Relaxed point defects in ZrSn2O6 (P-31m)

Each is one defect in a periodic cell, named by the atoms that it adds and removes. Nearby atoms may have rearranged, and its site needn't be the most stable one. Unless it was free, the lattice is the bulk crystal's, which may come from another functional.

One interstitial Cu atom (CuO48Sn16Zr8, charge +3, atomic moments summing to 1.9 μB), loosely relaxed in r2SCAN:
73
Lattice="10.5332 0 0 5.2666 9.122 0 2.6333 -4.561 9.158" pbc="T T T"
Zr 5.346 0.001 0.034
Zr 13.199 4.659 0.029
Zr 7.874 4.547 0.067
Cu 2.613 1.523 0.214
O 1.727 0.051 1.064
O 4.34 1.482 1.079
O 12.375 3.039 1.104
O 12.239 6.099 1.149
O 14.923 7.545 1.14
O 7.068 0.036 1.165
O 9.664 1.509 1.168
O 6.937 3.039 1.169
O 9.693 4.504 1.16
O 4.385 4.572 1.197
O 7.069 6.152 1.181
O 9.683 7.615 1.188
Sn 5.124 2.969 2.247
Sn 10.67 2.956 2.233
Sn 13.165 7.602 2.192
Sn 7.915 7.77 2.243
Sn 7.902 1.597 2.256
Sn 10.474 6.03 2.28
Sn 5.35 6.078 2.269
O 6.109 1.514 3.34
O 8.845 3.049 3.337
O 11.466 4.534 3.342
O 14.108 6.177 3.349
O 6.188 -1.602 3.366
O 11.426 -1.464 3.356
O 8.667 0.005 3.368
O 6.099 4.507 3.355
O 8.743 6.138 3.365
O 3.612 0.001 3.454
O 11.335 1.455 3.477
O 14.019 3.12 3.477
Sn 13.149 1.513 4.271
Zr 5.475 -0.094 4.519
Zr 7.872 4.542 4.465
Zr 13.233 4.788 4.517
Zr 10.306 -0.098 4.56
O 9.701 4.497 5.649
O 4.386 -1.49 5.712
O 12.355 0.152 5.733
O 4.224 1.51 5.7
O 7.005 2.982 5.677
O 14.937 4.616 5.733
O 9.609 -1.559 5.807
O 7.054 -0.065 5.841
O 9.634 1.485 5.778
O 12.369 2.93 5.751
O 7.073 6.102 5.775
O 12.331 6.166 5.752
Sn 5.253 -3.062 6.596
Sn 15.792 3.055 6.731
Sn 13.194 -1.495 6.83
Sn 10.517 3.023 6.824
Sn 10.577 -3.028 6.877
Sn 7.888 1.528 6.871
Sn 7.91 -1.537 7.02
Sn 13.158 1.53 7.215
O 11.453 -1.47 7.918
O 6.085 1.538 7.875
O 8.771 3.048 7.911
O 16.665 4.533 7.909
O 11.369 4.644 7.934
O 3.658 -3.035 7.983
O 8.836 -3.046 7.994
O 6.064 -1.661 8.03
O 14.055 -0.054 8.004
O 8.727 0.024 8.035
O 11.355 1.595 8.047
O 14.132 3.078 7.983
Zr 18.358 4.493 9.135

One interstitial Cu atom (CuO48Sn16Zr8, charge -1), relaxed in r2SCAN:
73
Lattice="10.5332 0 0 5.2666 9.122 0 2.6333 -4.561 9.158" pbc="T T T"
Cu 2.59 1.542 1.029
O 1.69 -0.164 1.068
O 7.044 0.008 1.13
O 4.543 1.514 1.087
O 9.609 1.537 1.118
O 7.017 3.051 1.136
O 12.177 3.213 1.087
O 4.408 4.6 1.118
O 7.041 6.093 1.148
O 12.258 6.105 1.132
O 9.676 7.545 1.127
O 14.922 7.571 1.118
O 9.66 4.56 1.157
Sn 7.881 1.544 2.245
Sn 5.232 3.039 2.215
Sn 10.543 3.015 2.244
Sn 5.298 6.09 2.243
Sn 7.921 7.631 2.236
Sn 13.171 7.604 2.167
Sn 10.528 6.056 2.276
O 8.744 3.064 3.328
O 6.176 4.575 3.315
O 8.77 6.052 3.34
O 6.235 -1.613 3.366
O 11.424 -1.515 3.363
O 8.65 -0.018 3.354
O 6.136 1.535 3.357
O 11.41 4.55 3.379
O 14.094 6.205 3.353
O 3.772 -0.341 3.456
O 10.978 1.475 3.464
O 14.224 3.43 3.454
Sn 13.168 1.518 3.668
Zr 5.431 -0.095 4.545
Zr 7.886 4.56 4.509
Zr 13.195 4.751 4.547
Zr 10.36 -0.083 4.55
O 4.333 1.518 5.64
O 12.3 0.052 5.66
O 7.013 3.008 5.7
O 12.315 3.011 5.666
O 9.679 4.566 5.707
O 7.012 6.104 5.728
O 9.604 -1.571 5.807
O 4.434 -1.542 5.769
O 7.101 -0.035 5.809
O 9.604 1.492 5.782
O 14.94 4.621 5.763
O 12.286 6.166 5.794
Sn 5.262 -3.055 6.845
Sn 13.18 -1.499 6.776
Sn 10.523 3.03 6.775
Sn 15.79 3.047 6.76
Sn 10.559 -3.041 6.893
Sn 7.883 1.533 6.887
Sn 13.165 1.536 6.9
Sn 7.911 -1.524 6.978
O 3.512 -3.011 7.925
O 11.446 -1.487 7.912
O 14.024 0.007 7.896
O 6.101 1.547 7.893
O 11.404 1.55 7.924
O 8.784 3.049 7.9
O 14.079 3.035 7.908
O 11.409 4.531 7.898
O 16.671 4.527 7.919
O 8.823 -3.042 7.989
O 6.137 -1.565 8.004
O 8.761 0.023 8.014
Zr 7.91 4.568 9.133
Zr 10.551 0.014 9.153
Zr 15.785 0.012 9.151
Zr 13.161 4.548 9.156

One interstitial Cu atom (CuO48Sn16Zr8, atomic moments summing to 0.9 μB), loosely relaxed in r2SCAN:
73
Lattice="10.5332 0 0 5.2666 9.122 0 2.6333 -4.561 9.158" pbc="T T T"
Zr 5.252 0.014 0.002
Zr 2.636 4.555 0.004
Zr 7.9 4.56 0.009
O 1.675 -0.149 1.069
O 7.049 0.022 1.125
Cu 2.623 1.515 1.112
O 4.551 1.526 1.096
O 9.625 1.533 1.131
O 12.212 3.191 1.103
O 4.404 4.585 1.146
O 12.245 6.098 1.119
O 9.674 7.57 1.145
O 14.923 7.557 1.101
O 7.005 3.057 1.152
O 9.66 4.548 1.153
O 7.05 6.096 1.157
Sn 13.168 7.603 2.13
Sn 7.884 1.553 2.237
Sn 5.215 3.028 2.249
Sn 10.573 3.004 2.239
Sn 5.308 6.091 2.233
Sn 7.914 7.662 2.236
Sn 10.514 6.05 2.262
O 6.22 -1.596 3.343
O 8.675 -0.02 3.332
O 8.779 3.05 3.332
O 6.145 4.564 3.333
O 8.767 6.089 3.344
O 14.08 6.186 3.332
O 11.415 -1.508 3.365
O 6.144 1.525 3.371
O 11.413 4.557 3.379
O 3.695 -0.213 3.459
O 11.13 1.477 3.463
O 14.14 3.301 3.462
Sn 13.164 1.518 3.928
Zr 5.462 -0.113 4.536
Zr 10.33 -0.103 4.539
Zr 7.894 4.561 4.499
Zr 13.185 4.791 4.536
O 12.338 0.113 5.638
O 4.262 1.52 5.623
O 12.347 2.945 5.643
O 4.437 -1.536 5.745
O 7.008 3.009 5.682
O 9.686 4.563 5.69
O 14.925 4.62 5.737
O 7.011 6.112 5.706
O 9.6 -1.57 5.789
O 7.102 -0.036 5.792
O 9.608 1.484 5.757
O 12.282 6.165 5.782
Sn 15.784 3.051 6.738
Sn 5.256 -3.057 6.843
Sn 13.181 -1.496 6.753
Sn 10.526 3.022 6.754
Sn 10.563 -3.044 6.878
Sn 7.88 1.539 6.876
Sn 7.909 -1.523 6.981
Sn 13.165 1.537 7.023
O 3.504 -3.009 7.907
O 11.442 -1.469 7.878
O 14.031 -0.023 7.915
O 6.082 1.533 7.86
O 11.38 1.558 7.946
O 8.788 3.049 7.883
O 14.097 3.059 7.929
O 11.422 4.521 7.869
O 16.67 4.527 7.9
O 8.83 -3.036 7.977
O 6.136 -1.573 7.996
O 8.751 0.03 8.005
Zr 7.911 4.569 9.115

One interstitial Cu atom (CuO48Sn16Zr8, charge +2, atomic moments summing to 1 μB), loosely relaxed in r2SCAN:
73
Lattice="10.5332 0 0 5.2666 9.122 0 2.6333 -4.561 9.158" pbc="T T T"
Zr 5.301 0 0.014
Zr 7.886 4.548 0.059
Zr 13.165 4.618 0.055
Cu 2.674 1.569 0.37
O 7.064 0.038 1.146
O 1.757 0.054 1.066
O 4.451 1.461 1.122
O 12.264 3.179 1.122
O 12.225 6.112 1.148
O 14.935 7.556 1.126
O 9.663 1.516 1.175
O 6.957 3.05 1.177
O 9.661 4.528 1.182
O 4.388 4.56 1.196
O 7.063 6.148 1.171
O 9.674 7.603 1.18
Sn 7.895 1.582 2.248
Sn 5.341 6.078 2.248
Sn 13.167 7.612 2.156
Sn 7.906 7.762 2.232
Sn 5.153 2.974 2.269
Sn 10.638 2.982 2.263
Sn 10.474 6.044 2.29
O 11.416 -1.47 3.35
O 8.83 3.039 3.348
O 14.095 6.176 3.333
O 6.196 -1.585 3.353
O 8.673 -0.005 3.358
O 6.133 1.517 3.374
O 6.097 4.52 3.356
O 11.434 4.565 3.397
O 8.735 6.15 3.367
O 3.613 -0.014 3.456
O 11.331 1.455 3.47
O 14.012 3.126 3.458
Sn 13.155 1.512 4.253
Zr 5.477 -0.107 4.534
Zr 7.877 4.555 4.478
Zr 13.216 4.802 4.522
Zr 10.308 -0.11 4.551
O 4.418 -1.517 5.731
O 12.357 0.137 5.708
O 4.234 1.509 5.686
O 12.378 2.902 5.706
O 7.01 2.996 5.687
O 9.682 4.506 5.654
O 14.929 4.608 5.737
O 7.041 6.111 5.737
O 9.601 -1.56 5.804
O 7.055 -0.06 5.849
O 9.618 1.473 5.765
O 12.314 6.179 5.755
Sn 5.257 -3.094 6.686
Sn 15.799 3.055 6.748
Sn 13.196 -1.511 6.807
Sn 10.52 3.002 6.785
Sn 10.572 -3.031 6.877
Sn 7.88 1.533 6.889
Sn 7.901 -1.534 7.025
Sn 13.165 1.526 7.19
O 11.444 4.531 7.828
O 3.601 -3.034 7.949
O 11.452 -1.47 7.906
O 6.08 1.541 7.879
O 8.787 3.047 7.91
O 16.681 4.544 7.909
O 8.837 -3.043 7.989
O 14.05 -0.057 7.974
O 8.729 0.024 8.034
O 11.358 1.566 8.013
O 14.138 3.064 7.978
O 6.087 -1.689 8.08
Zr 7.874 4.532 9.125

One interstitial Cu atom (CuO120Sn40Zr20, charge +1), loosely relaxed in r2SCAN:
181
Lattice="-5.2666 9.122 9.158 -5.2666 -9.122 9.158 10.5332 9.122 4.579" pbc="T T T"
O -1.744 -3.005 3.379
O -1.773 -0.001 3.382
O -1.759 3.027 3.395
O 0.836 1.552 3.473
O 3.565 3.062 3.474
Zr -0.042 -0.03 4.607
Zr 2.628 4.61 4.608
Zr 10.501 9.108 4.575
O -0.902 -1.547 5.778
O 1.752 0.003 5.758
O -0.896 1.524 5.777
O 1.751 3.045 5.762
O -0.871 4.566 5.766
O 4.398 4.571 5.776
O 1.745 6.116 5.777
O 7.016 6.094 5.761
O 4.381 7.597 5.767
O 7.036 9.132 5.752
Sn 7.89 7.611 6.849
Sn -2.644 -1.515 6.888
Sn -2.638 1.521 6.884
Sn 2.627 1.526 6.856
Sn -0.004 3.044 6.861
Sn 5.267 3.042 6.871
Sn -0.007 6.085 6.872
Sn 5.266 6.09 6.871
Sn 2.644 7.611 6.886
Sn 7.897 10.646 6.863
O -4.367 -7.613 7.878
O -4.39 -4.578 7.964
O -1.754 -3.036 7.983
O -4.39 -1.537 7.983
O 0.883 -1.531 7.962
O -1.765 -0.002 7.981
O -4.389 1.531 7.979
O 0.883 1.536 7.965
O -1.75 3.036 7.974
O 3.515 3.029 7.969
O -4.4 4.567 7.975
O 0.865 4.566 7.966
O 6.137 4.572 7.963
O -1.751 6.104 7.975
O 3.516 6.095 7.977
O -4.375 7.611 7.966
O 0.882 7.597 7.982
O 6.153 7.598 7.97
O 3.498 9.131 7.985
O 6.152 10.652 7.971
Zr 7.91 4.612 9.129
Zr -2.634 -4.534 9.156
Zr 0.011 0.003 9.153
Zr -2.631 4.563 9.158
Zr 2.626 4.561 9.153
Zr 0.031 9.107 9.162
Zr 5.275 9.127 9.163
Zr 7.893 13.676 9.162
O -0.876 -4.576 10.349
O -3.513 -3.036 10.333
O -0.876 -1.537 10.331
O -3.5 -0.001 10.334
O 1.773 -0.002 10.344
O -0.877 1.532 10.336
O 4.374 1.524 10.332
O -3.515 3.036 10.34
O 1.75 3.034 10.341
O -0.865 4.568 10.343
O 4.395 4.572 10.338
O -3.513 6.102 10.342
O 1.748 6.097 10.341
O 4.388 7.595 10.345
O 1.765 9.122 10.343
O 4.386 10.654 10.349
O 1.75 12.148 10.344
O 4.397 13.686 10.348
O -3.486 -6.103 10.429
O 7.017 6.1 10.352
O -0.89 7.611 10.352
O -3.511 9.15 10.433
O 7.034 9.123 10.355
O -0.912 10.634 10.424
O 7.015 12.152 10.352
Sn -5.267 -3.049 11.442
Sn 0.003 -3.041 11.444
Sn -2.621 -1.514 11.426
Sn 2.625 -1.526 11.448
Sn -2.627 1.521 11.431
Sn 2.629 1.523 11.444
Sn -5.262 3.043 11.45
Sn 0.003 3.044 11.444
Sn 5.251 3.049 11.423
Sn -5.259 6.082 11.441
Sn 0.004 6.083 11.447
Sn 5.265 6.081 11.448
Sn 2.642 7.597 11.447
Sn -5.277 -6.078 11.466
Sn -2.63 7.59 11.47
Sn 2.639 10.645 11.451
Sn 0.015 12.167 11.459
Sn 5.265 12.167 11.453
Sn 5.264 15.204 11.453
Sn -2.63 10.644 11.735
O -1.749 -3.023 12.541
O -4.363 -1.546 12.537
O 0.879 -1.528 12.549
O -1.767 0 12.54
O -4.37 1.525 12.537
O 0.882 1.531 12.547
O -1.748 3.028 12.543
O 3.52 3.027 12.549
O -4.397 4.562 12.549
O 0.872 4.563 12.548
O -4.394 -4.555 12.555
O -7.008 -3.039 12.558
O -7.017 0.003 12.557
O 3.5 -0.001 12.552
O -7.016 3.046 12.553
O -1.741 6.085 12.555
O 3.521 6.088 12.553
O -4.392 7.59 12.558
O 0.893 7.589 12.55
O -1.759 9.071 12.633
O 3.495 9.12 12.551
O 0.891 10.646 12.558
O 3.517 12.156 12.554
O 0.872 13.691 12.552
O 3.518 15.219 12.556
Zr -5.223 -0.028 13.707
Zr -0.008 0.004 13.731
Zr -2.628 4.552 13.733
Zr 2.631 4.563 13.737
Zr 5.257 9.124 13.742
Zr 2.636 13.682 13.742
Zr 0.049 9.109 13.769
O -6.099 1.556 14.84
O -6.141 -1.529 14.916
O -3.492 0 14.933
O -0.885 1.529 14.924
O 4.401 1.53 14.926
O -3.508 3.028 14.923
O 1.752 3.032 14.92
O -6.138 4.567 14.921
O -0.864 4.556 14.922
O 4.408 4.554 14.92
O -3.525 6.083 14.915
O 1.757 6.092 14.929
O -0.875 7.586 14.926
O 4.386 7.59 14.933
O 1.79 9.118 14.939
O -0.878 10.644 14.927
O 4.383 10.657 14.928
O 1.75 12.151 14.927
O 4.401 13.687 14.927
O 4.384 16.718 14.912
Sn -7.899 1.523 15.735
Sn -7.901 -1.531 16.006
Sn -2.628 1.524 16.034
Sn -5.256 3.044 16.015
Sn 0.001 3.036 16.025
Sn -5.265 6.074 16.035
Sn 0.001 6.074 16.025
Sn -2.64 7.595 16.001
Sn 2.642 7.595 16.049
Sn 2.64 10.649 16.039
O -7.024 0.033 17.042
O -7.048 3.015 17.048
O -4.398 1.529 17.127
O -1.748 3.033 17.132
O -4.406 4.555 17.134
O 0.865 4.556 17.13
O -1.755 6.091 17.122
O 0.877 7.587 17.125
O -1.789 9.116 17.114
O 0.88 10.642 17.128
Cu -7.937 1.491 18.311
Zr -2.627 4.564 18.316
Zr -0.049 9.106 18.284
O 1.761 9.071 19.42
O 1.706 12.186 19.417
O -3.519 6.088 19.5
O 1.741 6.085 19.501
O -0.891 7.588 19.505

One interstitial H atom (HO48Sn16Zr8, charge -1), loosely relaxed in r2SCAN:
73
Lattice="10.5332 0 0 5.2666 9.122 0 2.6333 -4.561 9.158" pbc="T T T"
Zr 7.899 4.548 0.022
Zr 13.147 4.55 0.008
Zr 10.6 9.085 0.04
H 2.451 0.156 0.111
O 1.766 0.277 0.859
O 6.94 5.906 1.146
O 9.846 7.576 1.13
O 7.084 -0.01 1.185
O 4.393 1.511 1.189
O 9.638 1.526 1.18
O 7.016 2.983 1.182
O 12.307 3.045 1.212
O 4.373 4.532 1.189
O 9.693 4.529 1.174
O 12.313 6.075 1.193
O 14.914 7.603 1.185
Sn 2.661 1.512 2.333
Sn 7.905 1.518 2.305
Sn 5.271 3.031 2.286
Sn 10.553 3.02 2.281
Sn 5.262 6.058 2.28
Sn 10.553 6.058 2.284
Sn 13.173 7.588 2.312
Sn 7.91 7.568 2.434
O 11.413 1.469 3.345
O 6.169 -1.557 3.413
O 8.719 0.004 3.411
O 6.179 1.553 3.403
O 8.815 2.994 3.398
O 14.055 3.064 3.395
O 6.132 4.533 3.403
O 11.417 4.529 3.391
O 14.019 6.052 3.38
O 11.148 -1.573 3.512
O 8.887 5.921 3.464
O 3.637 0.227 3.553
Zr 5.308 0.003 4.59
Zr 10.487 -0.019 4.585
Zr 7.901 4.523 4.573
Zr 13.156 4.556 4.575
O 4.369 -1.533 5.747
O 14.929 4.547 5.732
O 6.998 6.079 5.719
O 9.574 -1.531 5.774
O 7.045 0.002 5.825
O 12.277 0.011 5.757
O 4.391 1.529 5.805
O 9.62 1.529 5.809
O 7.027 3 5.798
O 12.263 3.031 5.787
O 9.674 4.521 5.79
O 12.262 6.065 5.799
Sn 5.226 -3.042 6.843
Sn 10.502 -3.03 6.799
Sn 13.136 -1.517 6.827
Sn 15.794 3.028 6.842
Sn 7.871 -1.535 6.917
Sn 7.896 1.506 6.935
Sn 13.164 1.514 6.869
Sn 10.521 3.018 6.892
O 3.453 -3.031 7.899
O 11.397 -1.564 7.931
O 14.057 3.036 7.941
O 16.609 4.576 7.927
O 8.789 -3.049 7.957
O 6.109 -1.557 7.982
O 8.748 -0.029 8.004
O 14.017 -0.016 7.965
O 6.139 1.548 8.013
O 11.423 1.527 7.985
O 8.77 3.045 8.012
O 11.312 4.569 8.059
Zr 18.288 4.575 9.103

One interstitial H atom (HO120Sn40Zr20, charge +1), loosely relaxed in r2SCAN:
181
Lattice="-5.2666 9.122 9.158 -5.2666 -9.122 9.158 10.5332 9.122 4.579" pbc="T T T"
O 0.897 1.485 3.331
O -1.736 -3.025 3.39
O -1.763 0 3.395
O -1.736 3.025 3.39
O 3.544 3.047 3.408
Zr -0.007 0 4.588
Zr 2.631 4.575 4.586
O -0.878 -1.536 5.754
O 1.766 0 5.756
O -0.879 1.535 5.754
O 1.745 3.028 5.752
O -0.87 4.574 5.766
O 4.399 4.566 5.766
O 1.736 6.1 5.766
O 7.02 6.1 5.768
O 4.386 7.595 5.759
O 7.045 9.123 5.762
Sn -2.633 -1.523 6.86
Sn -2.633 1.521 6.861
Sn 2.631 1.522 6.863
Sn -0.001 3.048 6.863
Sn 5.267 3.044 6.864
Sn -0.01 6.091 6.876
Sn 5.267 6.085 6.867
Sn 2.635 7.606 6.857
Sn 7.897 7.604 6.879
Sn 7.897 10.64 6.88
O -4.413 -7.609 7.971
O -4.401 -4.573 7.97
O -1.75 -3.034 7.965
O -4.378 -1.533 7.971
O 0.88 -1.532 7.962
O -1.77 -0.001 7.957
O -4.379 1.533 7.971
O 0.879 1.532 7.961
O -1.75 3.034 7.964
O 3.514 3.034 7.964
O -4.401 4.572 7.97
O 0.864 4.571 7.966
O 6.135 4.564 7.968
O -1.761 6.104 7.977
O 3.514 6.1 7.964
O -4.412 7.609 7.971
O 0.88 7.606 7.976
O 6.147 7.594 7.974
O 3.49 9.122 7.972
O 6.147 10.651 7.975
Zr -0.014 0 9.145
Zr 2.636 4.572 9.147
Zr -2.634 -4.555 9.156
Zr -5.257 0 9.162
Zr -2.633 4.555 9.154
Zr 7.9 4.564 9.153
Zr 0.092 9.122 9.195
Zr 5.26 9.122 9.162
H -2.711 9.123 9.289
O -3.342 9.123 10.175
O -3.503 -6.108 10.342
O -0.868 -4.57 10.344
O -3.518 -3.034 10.346
O -0.893 -1.531 10.337
O -3.5 0.001 10.349
O 1.759 0.001 10.316
O -0.893 1.531 10.337
O 4.375 1.526 10.335
O -3.517 3.034 10.345
O 1.731 3.046 10.322
O -0.868 4.571 10.343
O 4.395 4.564 10.342
O -3.503 6.109 10.342
O 1.763 6.104 10.344
O 7.019 6.089 10.341
O 7.033 9.122 10.34
O 1.763 12.14 10.345
O 7.019 12.155 10.341
O 4.395 13.681 10.342
O -0.865 7.601 10.353
O 4.385 7.59 10.353
O 1.789 9.121 10.36
O -0.866 10.643 10.354
O 4.385 10.653 10.354
Sn -5.26 -6.09 11.433
Sn -5.266 -3.047 11.448
Sn -0.014 -3.042 11.441
Sn -2.639 -1.519 11.449
Sn 2.61 -1.534 11.399
Sn -2.638 1.52 11.449
Sn 2.609 1.536 11.401
Sn -5.266 3.047 11.446
Sn -0.014 3.042 11.44
Sn 5.25 3.04 11.441
Sn -5.26 6.089 11.433
Sn 0.023 6.075 11.448
Sn 5.274 6.077 11.449
Sn 0.024 12.17 11.448
Sn 5.274 12.167 11.448
Sn 5.25 15.204 11.442
Sn -2.594 7.568 11.478
Sn 2.651 7.593 11.473
Sn 2.651 10.649 11.473
Sn -2.595 10.676 11.48
O -4.396 -4.576 12.544
O 0.882 -1.529 12.53
O -1.768 0 12.55
O 3.453 0 12.52
O 0.881 1.53 12.531
O 3.504 3.014 12.54
O -4.396 4.575 12.544
O 0.873 4.551 12.546
O -4.369 7.639 12.487
O -1.775 9.122 12.544
O 0.873 13.693 12.546
O 3.503 15.231 12.541
O -7.012 -3.029 12.556
O -1.756 -3.028 12.55
O -4.39 -1.535 12.557
O -7.034 0 12.551
O -4.39 1.535 12.556
O -7.011 3.03 12.555
O -1.756 3.029 12.55
O -1.722 6.076 12.565
O 3.527 6.08 12.56
O 0.891 7.594 12.554
O 3.505 9.121 12.564
O 0.89 10.65 12.554
O 3.527 12.164 12.559
Zr -5.267 0.001 13.73
Zr 0.006 0 13.727
Zr 5.123 0 13.668
Zr -2.635 4.547 13.745
Zr 2.632 4.55 13.739
Zr 2.633 13.694 13.738
Zr 0.014 9.122 13.75
O -3.504 0.001 14.918
O -0.881 1.528 14.918
O 4.383 1.514 14.915
O -3.531 3.023 14.924
O 1.754 3.022 14.927
O -6.137 4.55 14.925
O -0.868 4.557 14.924
O 4.404 4.551 14.921
O -3.521 6.094 14.91
O 1.753 6.087 14.923
O -0.882 7.593 14.92
O 4.387 7.589 14.925
O 1.77 9.123 14.925
O -0.882 10.651 14.92
O 4.386 10.655 14.925
O 1.753 12.158 14.922
O 4.404 13.693 14.92
O 4.383 16.729 14.914
O -6.163 -1.494 14.969
O -6.164 1.493 14.971
Sn -7.926 -1.53 16.023
Sn -7.927 1.529 16.025
Sn -2.632 1.517 16.016
Sn -5.278 3.033 16.034
Sn 0.001 3.037 16.025
Sn -5.266 6.075 16.022
Sn 0.001 6.079 16.024
Sn -2.636 7.6 16.02
Sn 2.638 7.6 16.025
Sn 2.637 10.646 16.026
O -4.386 1.518 17.135
O -7.028 3.017 17.136
O -1.753 3.023 17.122
O -4.403 4.551 17.125
O 0.868 4.558 17.127
O -1.752 6.088 17.123
O 0.884 7.592 17.126
O -1.767 9.122 17.121
O 0.884 10.653 17.125
O -7.171 -0.001 17.283
Zr -2.631 4.551 18.305
Zr 2.633 4.558 18.311
Zr -0.004 9.123 18.299
O -3.536 6.077 19.48
O 1.735 6.09 19.499
O -0.89 7.597 19.493
O 1.767 9.122 19.509
O 1.736 12.153 19.499

One interstitial Zn atom (O48Sn16ZnZr8, charge +2), loosely relaxed in r2SCAN:
73
Lattice="10.5332 0 0 5.2666 9.122 0 2.6333 -4.561 9.158" pbc="T T T"
Zr 5.319 0.014 0.007
Zr 13.205 4.623 0.015
Zr 7.871 4.539 0.052
Zn 2.621 1.544 0.644
O 1.697 -0.065 1.05
O 7.072 0.038 1.147
O 4.478 1.502 1.101
O 12.284 3.162 1.114
O 12.237 6.102 1.132
O 14.924 7.539 1.12
O 9.667 1.516 1.173
O 6.968 3.045 1.184
O 9.667 4.524 1.167
O 4.394 4.559 1.199
O 7.061 6.117 1.184
O 9.677 7.615 1.181
Sn 13.169 7.603 2.154
Sn 7.904 7.727 2.244
Sn 7.903 1.577 2.256
Sn 5.171 2.986 2.286
Sn 10.634 2.989 2.254
Sn 10.487 6.044 2.264
Sn 5.333 6.076 2.258
O 6.2 -1.592 3.346
O 14.087 6.169 3.338
O 11.416 -1.487 3.368
O 3.603 -0.003 3.434
O 8.688 -0.01 3.35
O 6.136 1.511 3.379
O 11.351 1.453 3.445
O 8.837 3.039 3.352
O 6.107 4.524 3.368
O 11.43 4.559 3.379
O 8.756 6.143 3.363
O 14.007 3.122 3.452
Sn 13.157 1.515 4.27
Zr 5.469 -0.125 4.527
Zr 10.319 -0.102 4.546
Zr 7.896 4.563 4.491
Zr 13.195 4.802 4.525
O 4.407 -1.515 5.727
O 12.356 0.144 5.716
O 4.228 1.506 5.69
O 12.377 2.912 5.722
O 7.01 3.003 5.675
O 9.696 4.53 5.677
O 14.919 4.606 5.722
O 7.036 6.114 5.727
O 9.6 -1.557 5.785
O 7.074 -0.043 5.8
O 9.642 1.49 5.757
O 12.299 6.169 5.758
Sn 5.257 -3.066 6.747
Sn 15.792 3.056 6.73
Sn 13.191 -1.512 6.814
Sn 10.525 3.024 6.808
Sn 10.565 -3.031 6.858
Sn 7.89 1.534 6.856
Sn 7.9 -1.526 6.999
Sn 13.159 1.527 7.21
O 3.568 -3.03 7.946
O 11.441 -1.471 7.896
O 6.087 1.538 7.855
O 8.773 3.042 7.896
O 16.661 4.538 7.894
O 11.428 4.56 7.886
O 8.836 -3.036 7.973
O 6.104 -1.616 8.018
O 14.052 -0.056 7.982
O 8.733 0.03 8.013
O 11.352 1.576 8.027
O 14.139 3.069 7.976
Zr 7.851 4.522 9.111

One interstitial Zn atom (O48Sn16ZnZr8), loosely relaxed in r2SCAN:
73
Lattice="10.5332 0 0 5.2666 9.122 0 2.6333 -4.561 9.158" pbc="T T T"
Zr 10.483 0.078 0.026
Zr 7.924 4.506 0.022
Zr 13.163 4.573 0.037
Zn 7.901 7.638 0.564
O 1.687 0.105 1.131
O 4.41 1.584 1.135
O 9.704 4.544 1.145
O 7.029 6.002 1.128
O 14.894 7.631 1.14
O 9.748 7.658 1.123
O 7.068 0.011 1.155
O 9.66 1.59 1.168
O 7.014 3.036 1.169
O 12.303 3.031 1.176
O 4.413 4.604 1.16
O 12.255 6.106 1.169
Sn 7.909 1.539 2.232
Sn 5.322 6.141 2.23
Sn 2.657 1.484 2.26
Sn 5.25 3.084 2.278
Sn 10.581 3.074 2.307
Sn 10.482 6.13 2.251
Sn 13.157 7.588 2.277
O 14.036 3.095 3.342
O 14.044 6.077 3.335
O 6.138 -1.502 3.383
O 8.657 0.028 3.385
O 11.429 1.531 3.39
O 6.236 1.659 3.402
O 8.84 2.939 3.403
O 6.148 4.598 3.371
O 11.451 4.596 3.361
O 11.007 -1.462 3.475
O 3.79 0.377 3.494
O 8.936 5.7 3.465
Sn 2.66 -1.504 3.738
Zr 13.194 4.595 4.512
Zr 5.436 0.135 4.588
Zr 10.375 0.082 4.561
Zr 7.895 4.392 4.558
O 4.341 -1.492 5.694
O 12.307 -0.012 5.722
O 12.308 3.026 5.714
O 14.977 4.562 5.72
O 7.074 6.169 5.659
O 9.6 -1.483 5.782
O 4.447 1.566 5.828
O 9.581 1.569 5.813
O 9.659 4.557 5.784
O 12.281 6.103 5.778
O 7.103 0.058 5.851
O 7.054 2.99 5.873
Sn 5.256 -3.026 6.831
Sn 10.543 -3.008 6.75
Sn 13.191 1.545 6.834
Sn 10.566 3.056 6.76
Sn 7.891 -1.517 6.908
Sn 13.178 -1.486 6.944
Sn 15.813 3.074 6.914
Sn 7.923 1.537 7.041
O 3.524 -3.006 7.942
O 8.83 -3.022 7.936
O 6.109 -1.514 7.948
O 11.41 -1.547 7.933
O 14.047 3.07 7.943
O 16.684 4.641 7.915
O 8.777 -0.025 8.027
O 14.029 0.044 7.975
O 11.418 1.579 7.967
O 11.377 4.536 7.987
O 6.152 1.575 8.06
O 8.902 3.055 8.073
Zr 7.966 -4.507 9.151
